Relaxed crystal structures

TiBe2 (Fd-3m), relaxed in PBE:
{"group": "Fd-3m", "origin": 2, "cell": {"a": 6.428}, "sites": [["Ti", "8a", 0.125, 0.125, 0.125], ["Be", "16d", 0.5, 0.5, 0.5]]}

HfBe2 (Fd-3m), relaxed in r2SCAN:
{"group": "Fd-3m", "origin": 2, "cell": {"a": 6.761}, "sites": [["Hf", "8a", 0.125, 0.125, 0.125], ["Be", "16d", 0.5, 0.5, 0.5]]}

TcBe2 (Fd-3m), relaxed in PBE:
{"group": "Fd-3m", "origin": 2, "cell": {"a": 6.161}, "sites": [["Tc", "8a", 0.125, 0.125, 0.125], ["Be", "16d", 0.5, 0.5, 0.5]]}

TcBe2 (Fd-3m), relaxed in r2SCAN:
{"group": "Fd-3m", "origin": 2, "cell": {"a": 6.141}, "sites": [["Tc", "8a", 0.125, 0.125, 0.125], ["Be", "16d", 0.5, 0.5, 0.5]]}

TcBe2 (P-62m), relaxed in r2SCAN:
{"group": "P-62m", "cell": {"a": 5.392, "c": 3.883}, "sites": [["Tc", "2c", "1/3", "2/3", 0], ["Tc", "1b", 0, 0, 0.5], ["Be", "3f", 0.2195, 0, 0], ["Be", "3g", 0.4815, 0, 0.5]]}

TcBe2 (P-62m), relaxed in r2SCAN:
{"group": "P-62m", "cell": {"a": 5.706, "c": 3.122}, "sites": [["Be", "2c", "1/3", "2/3", 0], ["Be", "1b", 0, 0, 0.5], ["Be", "3f", 0.2591, 0, 0], ["Tc", "3g", 0.5963, 0, 0.5]]}
